Relaxed structures from a DFT study of anatase TiO2 with 1 Hf for Ti in 8 formula units; (001) film at +2% biaxial strain

They can include metastable forms, forms that only their symmetry keeps from distorting, and reference structures, such as a clean host or a free molecule. Many lattices were held, and may come from another functional. Learned potentials proposed many of the starting structures, and made any amorphous part.

A crystal, started in the anatase structure (HfTi7O16), relaxed in PBEsol while clamped as a (001) film:
{"group": "P2", "cell": {"a": 5.474, "b": 5.474, "c": 9.441, "beta": 90.25}, "sites": [["Hf", "1c", 0.5, 0.0019, 0], ["O", "2e", 0.0024, 0.5001, 0.2155], ["O", "2e", 0.0025, 0.0003, 0.2933], ["O", "2e", 0.2414, 0.2593, 0.9519], ["O", "2e", 0.2422, 0.7429, 0.048], ["O", "2e", 0.2483, 0.2485, 0.5368], ["O", "2e", 0.2493, 0.7462, 0.4632], ["O", "2e", 0.4973, 0.4989, 0.7067], ["O", "2e", 0.4991, 0.9974, 0.7789], ["Ti", "1a", 0, 0.5025, 0], ["Ti", "1b", 0, 0.9862, 0.5], ["Ti", "1d", 0.5, 0.4847, 0.5], ["Ti", "2e", 0.2323, 0.2622, 0.7432], ["Ti", "2e", 0.2619, 0.7563, 0.2577]]}

A crystal, started in the anatase structure (HfTi7O16), relaxed in r2SCAN+rVV10 while clamped as a (001) film:
{"group": "P2", "cell": {"a": 5.481, "b": 5.481, "c": 9.421, "beta": 90.28}, "sites": [["Hf", "1c", 0.5, 0.0026, 0], ["O", "2e", 0.0026, 0.5002, 0.2158], ["O", "2e", 0.0027, 0.0004, 0.2928], ["O", "2e", 0.2414, 0.2596, 0.9526], ["O", "2e", 0.2425, 0.7435, 0.0473], ["O", "2e", 0.2482, 0.2483, 0.5366], ["O", "2e", 0.2494, 0.746, 0.4634], ["O", "2e", 0.4972, 0.499, 0.7072], ["O", "2e", 0.4987, 0.9976, 0.7786], ["Ti", "1a", 0, 0.5033, 0], ["Ti", "1b", 0, 0.986, 0.5], ["Ti", "1d", 0.5, 0.4845, 0.5], ["Ti", "2e", 0.2325, 0.2614, 0.7434], ["Ti", "2e", 0.2617, 0.7555, 0.2574]]}

A crystal, started in the anatase structure (HfTi7O16), relaxed in LDA while clamped as a (001) film:
{"group": "P2", "cell": {"a": 5.434, "b": 5.434, "c": 9.35, "beta": 90.21}, "sites": [["Hf", "1c", 0.5, 0.0014, 0], ["O", "2e", 0.0018, 0.9999, 0.2927], ["O", "2e", 0.0018, 0.5002, 0.2159], ["O", "2e", 0.2413, 0.2591, 0.9524], ["O", "2e", 0.242, 0.7425, 0.0477], ["O", "2e", 0.2483, 0.2489, 0.5362], ["O", "2e", 0.2494, 0.7466, 0.4638], ["O", "2e", 0.4981, 0.499, 0.7074], ["O", "2e", 0.499, 0.9985, 0.7781], ["Ti", "1a", 0, 0.5017, 0], ["Ti", "1b", 0, 0.9915, 0.5], ["Ti", "1d", 0.5, 0.4906, 0.5], ["Ti", "2e", 0.2375, 0.2589, 0.7431], ["Ti", "2e", 0.2569, 0.7533, 0.2574]]}
